Relaxed structures from a DFT study of these cases:
- an O vacancy near the interface of amorphous Al2O3 on amorphous In3GaZn2O8
- an O vacancy with added 2 H near the interface of amorphous Al2O3 on amorphous In3GaZn2O8

They can include metastable forms and reference structures, such as a clean host or a free molecule. Learned potentials proposed many of the starting structures, and made any amorphous part.

A periodic cell (Al52Ga10H2In30O157Zn20, charge +2), relaxed in r2SCAN:
271
Lattice="11 0 0 0 11 0 0 0 26.1985" pbc="T T T"
O 0.328 10.038 0.205
O 7.532 9.453 0.263
In 8.226 3.487 0.426
O 5.536 7.132 0.616
In 2.548 3.752 0.652
Zn 6.92 0.221 0.815
Zn 3.579 0.345 0.774
O 9.209 5.163 1.016
Ga 5.727 5.25 1.057
In 3.468 7.444 1.108
In 9.39 9.095 1.102
O 5.965 3.181 1.174
O 1.32 7.709 1.166
O 3.85 5.211 1.431
In 0.08 6.012 1.429
Zn 0.049 2.425 1.642
O 9.182 2.226 1.742
O 3.27 9.676 1.737
O 3.298 2.046 1.908
Zn 1.334 9.698 1.953
O 1.026 3.995 2.28
O 9.448 7.473 2.426
O 5.864 0.107 2.451
O 0.869 0.787 2.572
O 8.863 10.514 2.592
Zn 8.45 5.719 2.719
In 5.324 2.115 2.828
O 6.516 5.631 2.777
O 3.981 7.273 3.166
Zn 4.155 5.205 3.422
Ga 10.332 0.104 3.525
Ga 2.351 1.536 3.454
In 4.328 9.49 3.538
Zn 8.892 2.745 3.557
O 0.591 6.529 3.641
O 0.244 9.439 3.625
O 7.17 1.99 3.953
O 9.453 4.527 4.038
Ga 10.207 7.743 4.129
O 4.716 3.541 4.247
In 7.293 10.72 4.158
O 3.632 0.435 4.262
In 0.66 4.464 4.337
Zn 2.35 7.143 4.279
O 6.169 8.959 4.261
O 10.05 1.51 4.637
In 6.425 6.917 4.578
O 2.673 5.314 4.836
O 1.786 2.593 4.852
O 8.552 7.152 5.039
O 3.009 8.751 5.186
Zn 1.221 9.48 5.332
O 8.868 10.181 5.587
In 6.375 2.903 5.656
O 6.865 5.014 5.703
O 10.872 8.126 5.908
Zn 4.366 0.536 6.045
O 6.436 0.554 6.039
In 3.213 3.845 6.101
In 8.976 5.058 6.07
O 5.224 6.997 6.325
Zn 1.21 1.56 6.436
O 0.117 4.844 6.358
In 9.116 1.056 6.497
O 4.584 2.391 6.659
O 8.199 3.005 6.812
O 1.39 10.656 6.796
In 8.895 8.454 6.853
Zn 0.438 6.602 7.053
In 3.935 8.35 7.097
Zn 5.878 5.499 7.323
O 10.695 1.732 7.56
O 4.344 10.383 7.644
O 2.14 2.853 7.658
O 9.4 6.496 7.67
O 1.851 7.833 7.823
O 7.211 8.841 8.038
O 4.213 4.737 8.112
In 6.452 10.854 8.064
Ga 0.973 9.541 8.158
O 8.362 0.647 8.485
In 3.982 2.617 8.716
O 10.216 9.271 8.753
In 7.813 2.838 8.915
O 6.893 4.868 8.943
O 5.942 1.811 9.003
In 0.377 3.012 8.953
Zn 8.693 5.67 9.252
O 4.397 8.144 9.276
O 9.561 3.944 9.727
Zn 2.427 7.638 9.734
O 1.838 9.759 9.8
In 6.606 8.261 9.936
In 3.964 10.224 9.879
In 4.941 5.218 10.038
O 3.235 1.187 10.078
In 9.252 0.189 10.293
O 1.862 3.65 10.282
Ga 10.187 8.172 10.266
O 6.069 10.293 10.262
O 0.599 7.039 10.415
O 8.565 7.28 10.42
O 10.825 1.492 10.479
Zn 1.435 0.48 10.654
O 4.608 3.341 10.842
Zn 5.997 1.772 10.996
O 7.993 1.843 10.96
O 3.256 6.318 10.991
O 6.083 6.548 11.143
In 1.398 5.359 11.322
Ga 2.989 2.687 11.553
O 9.951 9.543 11.572
In 9.426 3.095 11.883
O 3.668 9.507 12.034
Zn 7.934 6.435 12.118
In 4.545 7.544 12.211
O 2.001 1.31 12.346
O 10.974 4.376 12.511
O 7.992 4.568 12.547
O 5.172 1.283 12.672
O 6.266 8.657 12.65
Zn 5.475 10.409 12.777
O 2.631 4.121 12.876
O 9.924 1.44 13.284
Ga 9.953 8.856 13.329
Ga 0.72 1.182 13.626
O 8.671 7.525 13.559
In 2.388 9.209 13.624
O 0.602 8.019 13.741
Al 1.095 4.047 13.806
O 5.435 4 13.993
O 3.5 7.245 13.97
Al 7.212 4.254 14.073
Zn 3.821 5.109 14.075
Ga 5.675 2.131 14.197
O 7.508 2.537 14.476
O 1.195 10.676 14.518
In 7.115 8.582 14.574
O 6.306 10.514 14.643
O 1 2.615 14.725
O 9.402 9.89 14.79
H 9.578 4.731 14.867
O 1.341 5.348 14.889
In 8.968 1.126 15.163
Al 0.732 6.962 15.183
O 7.216 5.598 15.282
O 3.096 9.33 15.619
Al 8.934 5.872 15.813
O 5.112 1.595 15.898
Al 3.662 7.618 15.947
O 5.612 7.646 15.919
O 3.994 5.748 15.971
O 10.148 7.197 15.961
Al 1.793 10.409 16.244
Al 6.041 0.092 16.267
Al 9.714 8.946 16.312
O 2.859 3.467 16.407
Al 5.732 5.815 16.396
O 1.932 7.074 16.449
Al 1.172 2.567 16.518
O 10.286 2.025 16.615
Al 2.268 5.176 16.578
O 8.018 8.526 16.608
O 7.726 0.425 16.758
O 1.958 1.029 16.874
O 0.251 9.648 16.942
Al 4.413 2.867 16.98
O 5.689 4.131 17.185
O 0.504 4.196 17.182
O 8.845 5.049 17.395
O 5.441 9.844 17.363
Al 9.735 3.47 17.476
Al 6.493 8.271 17.474
O 7.998 2.827 17.902
O 6.622 6.367 17.93
O 3.923 7.736 17.91
Al 7.217 4.402 18.076
O 2.556 10.163 18.197
H 10.688 5.849 18.285
Al 7.852 1.164 18.362
O 2.455 5.285 18.394
Al 4.092 9.393 18.398
O 4.157 1.957 18.455
Al 2.493 1.039 18.713
Al 0.788 9.572 18.678
O 1.381 2.47 18.842
Al 2.664 6.945 18.884
Al 1.13 4.248 19.043
O 6.419 0.544 19.188
O 10.915 5.754 19.228
O 1.242 7.942 19.182
O 6.778 8.524 19.235
O 10.144 3.454 19.276
O 10.076 9.078 19.285
O 9.288 0.843 19.363
O 0.75 0.144 19.584
Al 10.842 1.791 19.598
Al 7.15 6.79 19.669
O 7.444 4.711 19.841
Al 5.023 1.508 19.984
Al 9.282 4.944 20.034
O 8.877 6.749 20.027
Al 10.566 7.482 19.96
O 4.497 9.346 20.168
Al 6.338 9.966 20.329
Al 9.428 10.34 20.297
O 3.298 0.827 20.408
O 3.358 6.773 20.518
O 5.868 6.363 20.838
O 1.704 4.336 20.873
O 5.861 2.816 20.963
O 7.927 10.198 21.104
O 0.396 1.856 21.313
Al 6.047 4.616 21.33
Al 4.773 7.741 21.292
O 5.517 0.351 21.413
Al 0.923 0.14 21.499
Al 3.751 10.45 21.518
Al 2.874 5.494 21.617
O 0.116 7.328 21.613
O 2.036 9.768 21.558
O 9.801 4.628 21.663
O 10.377 10.351 21.758
O 6.135 8.751 21.962
Al 1.315 3.08 22.094
O 4.281 4.552 22.173
Al 6.454 1.668 22.318
Al 1.671 8.117 22.408
Al 0.081 5.719 22.597
O 3.591 8.238 22.588
O 8.12 2.27 22.698
Al 7.5 9.548 22.693
O 7.128 4.839 22.816
O 1.857 6.274 22.829
O 2.713 2.399 22.995
Al 8.756 4.062 23.003
O 3.928 10.887 23.321
O 0.982 0.369 23.448
O 0.597 4.024 23.351
Al 4.085 3.398 23.52
O 8.927 8.867 23.499
Al 10.4 9.965 23.464
O 6.978 0.064 23.587
O 5.535 2.389 23.689
O 9.771 5.855 23.809
Al 2.606 0.852 23.896
O 0.683 8.745 23.859
O 4.941 6.378 24.07
Al 6.497 5.729 24.244
Al 4.101 7.861 24.22
Al 8.492 1.473 24.275
Al 5.361 10.771 24.374
Al 9.193 7.349 24.458
O 9.789 0.297 24.581
O 9.291 3.329 24.611
O 5.346 9.058 24.816
O 7.495 7.08 24.857
Al 0.017 3.826 24.989
O 3.958 3.377 25.302
O 2.773 8.021 25.349
Al 0.485 0.587 25.383
O 2.303 0.628 25.573
Al 5.645 2.582 25.602
O 6.545 4.561 25.574
Al 0.977 8.373 25.633
O 7.417 1.762 25.672
O 5.147 0.749 25.841
O 10.217 7.741 25.83
Al 6.51 8.19 25.844
O 0.397 2.31 25.877
O 0.977 4.939 25.968

A periodic cell (Al52Ga10H2In30O157Zn20, charge +2), relaxed in r2SCAN:
271
Lattice="11 0 0 0 11 0 0 0 26.1985" pbc="T T T"
O 0.34 10.054 0.213
O 7.535 9.463 0.261
In 8.243 3.494 0.422
O 5.55 7.142 0.633
In 2.554 3.743 0.653
Zn 6.923 0.226 0.811
Zn 3.594 0.334 0.766
O 9.22 5.164 1.031
Ga 5.734 5.254 1.062
In 3.475 7.442 1.102
In 9.394 9.104 1.093
O 5.976 3.179 1.174
O 1.326 7.718 1.169
O 3.857 5.206 1.433
In 0.085 6.022 1.426
Zn 0.054 2.421 1.638
O 9.188 2.221 1.738
O 3.274 9.673 1.739
O 3.303 2.032 1.913
Zn 1.337 9.7 1.957
O 1.037 3.981 2.29
O 9.44 7.482 2.424
O 5.864 0.099 2.451
O 0.868 0.781 2.578
O 8.86 10.51 2.594
Zn 8.452 5.721 2.726
In 5.328 2.111 2.819
O 6.518 5.619 2.786
O 3.973 7.259 3.17
Zn 4.131 5.184 3.424
Ga 10.331 0.1 3.521
Ga 2.353 1.527 3.458
In 4.316 9.476 3.542
Zn 8.885 2.728 3.552
O 0.576 6.516 3.64
O 0.238 9.433 3.632
O 7.164 1.975 3.959
O 9.441 4.509 4.043
Ga 10.195 7.737 4.125
In 7.283 10.703 4.15
O 3.616 0.412 4.275
O 4.7 3.521 4.25
In 0.644 4.447 4.336
Zn 2.335 7.124 4.267
O 6.151 8.947 4.282
O 10.034 1.492 4.646
In 6.401 6.895 4.574
O 2.655 5.295 4.843
O 1.772 2.571 4.862
O 8.535 7.126 5.031
O 2.979 8.733 5.184
Zn 1.196 9.47 5.345
O 8.846 10.156 5.588
In 6.355 2.889 5.654
O 6.85 4.994 5.715
O 10.847 8.106 5.915
Zn 4.365 0.517 6.046
O 6.433 0.54 6.05
In 3.185 3.818 6.109
In 8.957 5.034 6.072
O 5.189 6.951 6.31
Zn 1.177 1.532 6.437
O 0.095 4.825 6.359
In 9.079 1.033 6.494
O 4.57 2.37 6.667
O 8.168 2.982 6.827
In 8.867 8.419 6.832
O 1.347 10.627 6.826
Zn 0.412 6.574 7.062
In 3.894 8.306 7.075
Zn 5.846 5.466 7.329
O 10.656 1.724 7.549
O 4.342 10.346 7.642
O 2.115 2.817 7.667
O 9.363 6.47 7.685
O 1.809 7.8 7.83
O 7.179 8.803 8.005
O 4.178 4.701 8.12
In 6.439 10.82 8.068
Ga 0.918 9.494 8.17
O 8.339 0.61 8.495
In 3.96 2.575 8.719
O 10.165 9.246 8.801
In 7.786 2.798 8.92
O 5.917 1.759 9.039
In 0.35 2.961 8.968
O 6.843 4.852 8.972
O 4.37 8.061 9.207
Zn 8.67 5.615 9.262
O 9.527 3.892 9.737
Zn 2.388 7.62 9.753
In 6.54 8.127 9.843
O 1.812 9.702 9.799
In 3.936 10.165 9.84
In 4.865 5.21 10.047
O 3.219 1.137 10.063
In 9.23 0.133 10.303
O 1.827 3.608 10.299
Ga 10.118 8.106 10.286
O 6.055 10.145 10.3
O 0.543 6.989 10.392
O 10.818 1.417 10.472
O 8.498 7.202 10.463
Zn 1.433 0.429 10.645
O 4.56 3.325 10.859
O 7.976 1.804 10.97
Zn 5.981 1.877 11.037
O 3.215 6.311 11.016
O 6 6.533 11.188
In 1.379 5.338 11.319
Ga 2.944 2.652 11.564
O 9.821 9.444 11.614
In 9.373 3.072 11.909
O 3.701 9.436 11.95
Zn 7.82 6.403 12.17
In 4.507 7.459 12.349
O 2.035 1.218 12.353
Zn 5.59 10.302 12.403
O 10.913 4.392 12.478
O 5.24 1.13 12.629
O 7.892 4.512 12.553
O 6.298 8.576 12.785
O 2.566 4.052 12.897
O 9.95 1.418 13.27
Ga 9.949 8.784 13.367
Ga 0.739 1.202 13.623
In 2.46 9.369 13.636
O 0.633 8.086 13.696
Al 0.998 4.101 13.806
O 8.665 7.35 13.754
O 5.416 3.636 14.016
O 3.4 7.492 14.033
Al 7.114 4.098 14.068
Ga 5.835 1.735 14.25
Zn 3.753 4.431 14.403
O 7.598 2.434 14.462
O 1.196 10.727 14.572
O 0.986 2.652 14.707
H 9.636 4.816 14.692
In 7.114 8.765 14.656
O 6.397 10.736 14.727
O 9.358 9.853 14.783
O 1.33 5.406 14.856
Al 0.805 7.049 15.146
In 9.042 1.096 15.188
O 7.165 5.511 15.199
Al 8.905 6.127 15.26
O 3.148 9.438 15.684
O 4.017 5.787 15.866
O 10.195 7.268 15.891
Al 3.674 7.676 15.899
O 5.652 7.684 15.918
O 5.187 1.59 16.029
O 2.942 3.535 16.254
Al 5.739 5.853 16.345
Al 1.835 10.472 16.297
Al 6.141 0.143 16.442
O 1.963 7.125 16.443
Al 9.749 8.971 16.354
Al 1.189 2.601 16.497
O 10.331 2.055 16.609
Al 2.239 5.244 16.564
O 8.04 8.549 16.632
O 7.855 0.438 16.843
O 2.019 1.11 16.883
Al 4.453 2.904 16.99
O 0.271 9.714 16.957
O 0.559 4.228 17.114
O 5.687 4.194 17.188
O 8.953 5.202 17.196
Al 9.809 3.54 17.421
O 5.494 9.84 17.409
Al 6.511 8.26 17.504
H 9.532 5.844 17.656
O 8.048 2.962 17.781
O 6.678 6.376 17.909
O 3.96 7.748 17.896
Al 7.216 4.5 18.063
O 2.574 10.228 18.208
Al 7.916 1.304 18.38
O 2.484 5.305 18.358
Al 4.089 9.41 18.379
O 4.135 2.081 18.494
Al 2.498 1.125 18.74
Al 0.818 9.608 18.701
O 1.382 2.558 18.838
Al 2.698 6.957 18.873
Al 1.077 4.378 19.039
O 6.433 0.664 19.125
O 10.125 3.486 19.222
O 1.313 7.989 19.184
O 10.913 5.755 19.319
O 6.788 8.524 19.253
O 10.123 9.089 19.279
O 9.309 0.909 19.393
O 0.768 0.201 19.583
Al 10.863 1.859 19.6
Al 7.192 6.802 19.705
O 7.522 4.768 19.805
Al 10.643 7.437 19.919
Al 5.037 1.578 19.979
Al 9.396 5.018 20.065
O 8.896 6.813 20.072
O 4.509 9.384 20.152
Al 6.349 9.998 20.304
Al 9.456 10.36 20.273
O 3.321 0.88 20.412
O 3.401 6.782 20.504
O 1.756 4.359 20.885
O 5.896 6.38 20.855
O 5.898 2.865 20.968
O 7.941 10.227 21.066
O 0.411 1.904 21.318
Al 4.791 7.77 21.278
O 5.552 0.392 21.374
Al 6.054 4.649 21.366
Al 0.927 0.186 21.501
Al 3.764 10.489 21.498
Al 2.899 5.523 21.621
O 0.14 7.384 21.62
O 2.051 9.818 21.558
O 9.832 4.619 21.696
O 10.382 10.395 21.753
O 6.144 8.789 21.95
Al 1.347 3.119 22.093
O 4.308 4.582 22.198
Al 6.477 1.693 22.315
Al 1.677 8.152 22.398
Al 0.109 5.752 22.59
O 3.606 8.261 22.576
O 8.139 2.288 22.707
Al 7.524 9.573 22.659
O 7.149 4.858 22.834
O 1.884 6.311 22.83
O 2.739 2.414 22.995
Al 8.776 4.074 23.014
O 3.959 10.914 23.3
O 0.994 0.404 23.447
O 0.646 4.056 23.366
Al 4.1 3.415 23.528
O 8.937 8.888 23.485
Al 10.41 9.984 23.452
O 6.995 0.08 23.571
O 5.554 2.407 23.69
O 9.801 5.881 23.813
Al 2.628 0.865 23.886
O 0.701 8.783 23.865
O 4.959 6.401 24.094
Al 4.103 7.876 24.211
Al 8.509 1.481 24.274
Al 6.513 5.747 24.258
Al 9.207 7.372 24.447
Al 5.382 10.778 24.362
O 9.805 0.308 24.584
O 9.318 3.343 24.621
O 5.349 9.071 24.818
O 7.513 7.096 24.863
Al 0.044 3.842 24.987
O 3.974 3.382 25.31
Al 0.508 0.597 25.374
O 2.781 8.032 25.35
O 2.327 0.622 25.563
Al 5.658 2.585 25.601
O 6.561 4.576 25.587
Al 0.988 8.393 25.632
O 7.432 1.771 25.668
O 5.165 0.752 25.836
O 10.227 7.761 25.827
Al 6.512 8.199 25.842
O 0.433 2.322 25.879
O 0.993 4.95 25.986

A periodic cell (Al52Ga10H2In30O157Zn20, charge +2), relaxed in r2SCAN:
271
Lattice="11 0 0 0 11 0 0 0 26.1985" pbc="T T T"
O 0.344 10.056 0.197
O 7.537 9.472 0.25
In 8.23 3.507 0.433
O 5.532 7.15 0.619
In 2.554 3.74 0.66
Zn 6.936 0.242 0.807
Zn 3.603 0.336 0.774
O 9.222 5.174 1.02
Ga 5.727 5.265 1.059
In 3.46 7.445 1.103
In 9.39 9.097 1.095
O 5.974 3.189 1.164
O 1.311 7.719 1.158
O 3.851 5.21 1.431
In 0.091 6.012 1.44
Zn 0.048 2.412 1.643
O 9.18 2.223 1.73
O 3.271 9.67 1.735
O 3.3 2.031 1.917
Zn 1.334 9.703 1.956
O 1.031 3.978 2.283
O 5.862 0.109 2.433
O 9.445 7.479 2.422
O 0.866 0.776 2.574
O 8.861 10.508 2.587
Zn 8.457 5.718 2.728
In 5.331 2.116 2.812
O 6.523 5.628 2.77
O 3.948 7.258 3.167
Zn 4.123 5.184 3.427
Ga 10.331 0.085 3.527
Ga 2.351 1.521 3.466
Zn 8.881 2.72 3.554
O 0.572 6.505 3.637
O 0.245 9.425 3.639
In 4.297 9.459 3.555
O 7.162 1.968 3.955
O 9.442 4.501 4.036
Ga 10.195 7.73 4.13
In 7.275 10.696 4.147
O 4.703 3.522 4.238
O 6.151 8.933 4.244
O 3.599 0.389 4.277
In 0.645 4.433 4.34
Zn 2.323 7.116 4.287
O 10.035 1.485 4.637
In 6.409 6.888 4.576
O 2.652 5.285 4.843
O 1.772 2.564 4.87
O 8.538 7.118 5.028
O 2.966 8.72 5.207
Zn 1.187 9.466 5.37
In 6.345 2.88 5.649
O 8.847 10.144 5.583
O 6.853 4.988 5.705
O 10.844 8.092 5.92
Zn 4.358 0.502 6.048
O 6.415 0.511 6.033
In 3.18 3.832 6.138
In 8.957 5.015 6.076
O 5.18 6.939 6.295
O 0.095 4.82 6.354
In 9.098 1.022 6.49
Zn 1.182 1.537 6.466
O 4.56 2.361 6.652
O 8.157 2.965 6.806
In 8.868 8.404 6.841
O 1.285 10.624 6.854
Zn 0.403 6.561 7.077
In 3.887 8.275 7.098
Zn 5.853 5.464 7.325
O 10.64 1.797 7.538
O 4.335 10.32 7.633
O 2.122 2.813 7.683
O 9.361 6.451 7.69
O 1.79 7.778 7.861
O 7.18 8.769 8.013
O 4.18 4.697 8.103
In 6.441 10.787 8.053
Ga 0.914 9.476 8.207
O 8.349 0.576 8.467
In 3.973 2.558 8.716
O 10.166 9.213 8.85
In 7.785 2.775 8.898
O 5.929 1.725 9.004
In 0.359 2.981 8.993
O 6.839 4.841 8.959
O 4.371 8.037 9.215
Zn 8.657 5.61 9.278
O 9.495 3.873 9.732
Zn 2.354 7.57 9.789
O 1.807 9.684 9.829
In 3.933 10.138 9.836
In 6.553 8.108 9.872
O 3.226 1.111 10.041
In 4.859 5.212 10.046
In 9.25 0.093 10.269
O 1.793 3.64 10.325
Ga 10.147 8.067 10.346
O 6.06 10.133 10.29
O 10.818 1.402 10.47
O 0.563 6.948 10.526
O 8.511 7.18 10.494
Zn 1.452 0.444 10.651
O 4.579 3.297 10.797
O 7.974 1.757 10.946
Zn 5.978 1.84 11.005
O 3.236 6.313 11.033
O 6.012 6.51 11.207
In 1.439 5.3 11.539
Ga 2.948 2.701 11.574
O 9.818 9.44 11.635
In 9.342 3.059 11.856
O 3.723 9.453 11.954
Zn 7.851 6.399 12.225
O 2.07 1.231 12.354
In 4.5 7.455 12.356
Zn 5.613 10.299 12.388
O 10.79 4.442 12.518
O 5.278 1.129 12.632
O 7.888 4.498 12.586
O 2.621 4.062 12.833
O 6.304 8.563 12.762
O 9.973 1.5 13.301
Ga 9.942 8.795 13.386
Ga 0.782 1.346 13.616
In 2.468 9.457 13.62
O 8.701 7.36 13.804
O 0.648 8.185 13.756
O 3.378 7.554 14.036
O 5.392 3.637 14.081
Al 7.084 4.106 14.085
Ga 5.843 1.748 14.25
Al 0.274 4.295 14.168
Zn 3.645 4.371 14.363
O 7.6 2.454 14.519
In 7.129 8.726 14.627
O 1.222 10.844 14.568
O 0.915 2.796 14.735
O 6.444 10.714 14.714
H 9.751 4.814 14.835
O 1.319 5.488 14.827
O 9.371 9.877 14.813
In 9.055 1.09 15.193
O 7.182 5.534 15.19
Al 0.848 7.139 15.179
Al 8.882 6.131 15.619
O 3.13 9.468 15.691
O 4 5.793 15.836
Al 3.688 7.707 15.877
O 5.638 7.687 15.89
O 5.194 1.559 16.026
O 10.254 7.281 15.974
O 2.942 3.539 16.273
Al 5.719 5.845 16.313
Al 1.823 10.518 16.269
Al 6.17 0.124 16.413
Al 9.748 8.987 16.365
Al 1.19 2.63 16.509
Al 2.289 5.268 16.54
O 1.993 7.143 16.491
O 10.326 2.086 16.641
O 8.055 8.445 16.61
O 7.88 0.394 16.863
O 2.02 1.137 16.887
Al 4.476 2.898 16.968
O 0.275 9.749 16.954
O 5.705 4.189 17.145
O 0.565 4.269 17.12
O 8.863 5.124 17.175
Al 9.747 3.566 17.427
O 5.51 9.837 17.387
Al 6.496 8.246 17.486
O 8.029 2.913 17.871
O 6.633 6.391 17.889
O 3.979 7.777 17.896
Al 7.26 4.508 17.983
H 10.693 5.942 18.225
O 2.585 10.254 18.223
Al 7.904 1.266 18.399
O 2.498 5.324 18.358
Al 4.105 9.439 18.367
O 4.155 2.087 18.486
Al 2.524 1.13 18.732
Al 0.826 9.653 18.689
O 1.401 2.556 18.835
Al 2.689 7 18.836
Al 1.151 4.329 19.021
O 6.426 0.627 19.141
O 10.175 3.552 19.226
O 10.937 5.837 19.165
O 1.276 8.014 19.167
O 6.8 8.532 19.238
O 10.101 9.152 19.27
O 9.309 0.95 19.424
O 0.765 0.225 19.587
Al 10.867 1.879 19.596
Al 7.177 6.8 19.662
O 7.493 4.793 19.77
Al 10.595 7.549 19.937
Al 5.049 1.587 19.98
Al 9.311 5.009 20.026
O 8.912 6.81 20.018
O 4.514 9.405 20.145
Al 6.353 10.004 20.298
Al 9.455 10.411 20.294
O 3.32 0.907 20.416
O 3.374 6.821 20.484
O 5.884 6.396 20.831
O 1.707 4.408 20.86
O 5.906 2.875 20.962
O 7.941 10.241 21.073
O 0.413 1.928 21.312
Al 6.045 4.662 21.341
Al 4.787 7.79 21.261
O 5.548 0.407 21.381
Al 0.94 0.206 21.508
O 2.057 9.829 21.546
Al 3.773 10.515 21.495
O 9.828 4.666 21.645
Al 2.889 5.557 21.599
O 0.14 7.378 21.59
O 10.395 10.405 21.757
O 6.142 8.799 21.94
Al 1.337 3.147 22.09
O 4.286 4.596 22.161
Al 6.481 1.708 22.322
Al 1.689 8.172 22.393
Al 0.098 5.77 22.584
O 3.606 8.264 22.573
O 8.146 2.317 22.701
Al 7.508 9.593 22.664
O 7.144 4.883 22.811
O 1.87 6.325 22.819
O 2.729 2.455 22.993
Al 8.786 4.127 23.006
O 3.953 10.936 23.298
O 1.01 0.425 23.44
O 0.611 4.079 23.352
Al 4.099 3.452 23.523
O 8.928 8.902 23.475
Al 10.402 9.995 23.456
O 6.978 0.097 23.563
O 5.551 2.444 23.68
O 9.755 5.896 23.77
O 0.695 8.789 23.846
Al 2.636 0.901 23.891
O 4.938 6.387 24.078
Al 6.502 5.755 24.248
Al 4.099 7.873 24.21
Al 8.537 1.535 24.275
Al 9.183 7.386 24.438
Al 5.374 10.786 24.361
O 9.811 0.331 24.572
O 9.319 3.366 24.612
O 5.342 9.075 24.808
O 7.492 7.112 24.852
Al 0.047 3.84 24.992
O 3.967 3.395 25.304
O 2.771 8.031 25.34
Al 0.517 0.602 25.373
O 2.334 0.641 25.565
Al 5.657 2.599 25.591
O 6.558 4.588 25.577
Al 0.979 8.395 25.624
O 7.435 1.79 25.656
O 5.163 0.767 25.826
O 10.216 7.771 25.804
Al 6.502 8.213 25.844
O 0.427 2.323 25.876
O 0.995 4.953 25.978
